Relaxed crystal structures

MnFe2B (Pnma), relaxed in PBEsol:
{"group": "Pnma", "cell": {"a": 5.244, "b": 6.444, "c": 4.333}, "sites": [["Mn", "4c", 0.0197, 0.25, 0.8795], ["Fe", "8d", 0.1825, 0.0515, 0.3528], ["B", "4c", 0.8867, 0.25, 0.4195]]}
